Relaxed structures: Fm-3m Au(111) on Fm-3m ThSe(100)

12 cells of Au(111) on 5 of ThSe(100), with [10-1] along [001]; the film is strained by +1.9% and −1.9% in the plane and +0.0% along its normal. The learned potential PET-MAD placed the film on the substrate, for up to three pairs of terminations. DFT then relaxed up to 6 Å on each side of the interface, with the rest of the substrate held and the rest of the film rigid, and the same atoms of each slab alone.

The interface (Au60Se20Th20), relaxed in r2SCAN+rVV10:
100
Lattice="4.1905 4.1905 0 -12.5716 8.3811 0 0 0 35.84" pbc="T T F"
Se -4.171 4.12 6.882
Se 0.02 4.119 6.882
Se -8.361 8.31 6.882
Se -4.171 8.31 6.882
Se -8.361 12.501 6.882
Th -2.075 2.022 7.489
Th -6.266 6.213 7.489
Th -2.076 6.213 7.489
Th -10.457 10.403 7.489
Th -6.266 10.403 7.489
Th -4.18 4.158 9.977
Th 0.011 4.158 9.977
Th -8.37 8.348 9.977
Th -4.18 8.348 9.977
Th -8.37 12.539 9.977
Se -2.083 2.063 10.343
Se -6.274 6.253 10.343
Se -2.083 6.253 10.343
Se -10.464 10.444 10.343
Se -6.274 10.444 10.343
Th -2.128 2.111 13.21
Th 2.09 2.108 13.178
Se -4.211 4.193 13.186
Se 0.002 4.175 13.185
Th -6.283 6.274 13.191
Th -2.085 6.262 13.22
Th -6.278 10.478 13.16
Se -0.002 0.009 13.27
Se -8.377 8.387 13.284
Se -4.19 8.373 13.269
Se -6.278 10.522 16.036
Se -2.124 1.965 16.13
Se -6.327 6.28 16.105
Se -10.432 10.509 16.074
Se -2.098 6.381 16.154
Th -0.089 4.14 16.394
Th -4.129 4.21 16.387
Th -4.256 8.41 16.718
Th -12.509 8.382 16.828
Th -8.37 8.421 16.828
Au 0.792 2.263 19.047
Au -1.906 2.95 19.035
Au -2.599 5.564 19.114
Au -5.279 6.203 19.081
Au -10.53 8.15 19.091
Au -6.179 8.818 19.079
Au -8.514 10.334 19.11
Au -4.657 3.49 19.216
Au 0.156 5.016 19.213
Au -8.209 6.63 19.176
Au 2.848 4.41 19.364
Au -3.163 8.246 19.399
Au -3.421 2.357 21.644
Au -1.382 4.449 21.644
Au -9.784 6.556 21.592
Au -7.7 8.658 21.564
Au -10.416 9.398 21.622
Au -0.638 1.702 21.66
Au 1.405 3.752 21.689
Au -4.168 5.162 21.657
Au -6.957 5.855 21.673
Au -2.025 7.205 21.721
Au -4.909 7.955 21.657
Au -8.317 11.501 21.664
Au -0.163 3.281 24.017
Au -2.957 3.98 24.017
Au -5.751 4.678 24.017
Au 1.932 5.377 24.017
Au -0.862 6.075 24.017
Au -3.656 6.774 24.017
Au -6.449 7.472 24.017
Au -9.243 8.171 24.017
Au -12.037 8.869 24.017
Au -4.354 9.567 24.017
Au -7.148 10.266 24.017
Au -9.941 10.964 24.017
Au 1.008 2.107 26.388
Au -1.786 2.806 26.388
Au -4.58 3.504 26.388
Au 3.103 4.203 26.388
Au 0.309 4.901 26.388
Au -2.484 5.599 26.388
Au -5.278 6.298 26.388
Au -8.072 6.996 26.388
Au -10.866 7.695 26.388
Au -3.183 8.393 26.388
Au -5.977 9.092 26.388
Au -8.77 9.79 26.388
Au -0.615 1.638 28.815
Au -3.408 2.337 28.815
Au 1.481 3.733 28.815
Au -1.313 4.432 28.815
Au -4.107 5.13 28.815
Au -6.901 5.829 28.815
Au -9.694 6.527 28.815
Au -2.012 7.226 28.815
Au -4.805 7.924 28.815
Au -7.599 8.622 28.815
Au -10.393 9.321 28.815
Au -8.297 11.416 28.815

The strained slab of Fm-3m Au(111) alone (Au60), relaxed in r2SCAN+rVV10:
60
Lattice="4.1905 4.1905 0 -12.5716 8.3811 0 0 0 23.04" pbc="T T F"
Au 0.888 2.163 6.768
Au -1.906 2.861 6.767
Au -4.7 3.56 6.767
Au 2.983 4.258 6.767
Au 0.189 4.957 6.767
Au -2.604 5.654 6.767
Au -5.398 6.353 6.767
Au -8.192 7.051 6.768
Au -10.986 7.749 6.768
Au -3.303 8.448 6.767
Au -6.096 9.146 6.768
Au -8.89 9.845 6.768
Au -0.729 1.677 9.169
Au -3.523 2.375 9.169
Au 1.366 3.772 9.169
Au -1.428 4.47 9.169
Au -4.221 5.168 9.169
Au -7.014 5.867 9.169
Au -9.808 6.565 9.169
Au -2.126 7.264 9.169
Au -4.919 7.962 9.169
Au -7.713 8.66 9.169
Au -10.507 9.359 9.169
Au -8.412 11.455 9.169
Au 0.456 0.494 11.526
Au 2.552 2.589 11.526
Au -0.242 3.287 11.526
Au -3.036 3.986 11.526
Au -5.83 4.684 11.526
Au 1.853 5.383 11.526
Au -0.941 6.081 11.526
Au -3.734 6.779 11.526
Au -6.528 7.478 11.526
Au -9.322 8.176 11.526
Au -4.433 9.573 11.526
Au -7.226 10.271 11.526
Au 0.929 2.113 13.897
Au -1.865 2.812 13.897
Au -4.658 3.51 13.897
Au 3.024 4.208 13.897
Au 0.231 4.907 13.897
Au -2.563 5.605 13.897
Au -5.357 6.304 13.897
Au -8.15 7.002 13.897
Au -10.944 7.701 13.897
Au -3.261 8.399 13.897
Au -6.055 9.097 13.897
Au -8.849 9.796 13.897
Au -0.693 1.644 16.325
Au -3.487 2.342 16.325
Au 1.402 3.739 16.325
Au -1.392 4.438 16.325
Au -4.186 5.136 16.325
Au -6.979 5.835 16.325
Au -9.773 6.533 16.325
Au -2.09 7.231 16.325
Au -4.884 7.93 16.325
Au -7.678 8.628 16.325
Au -10.471 9.327 16.325
Au -8.376 11.422 16.325
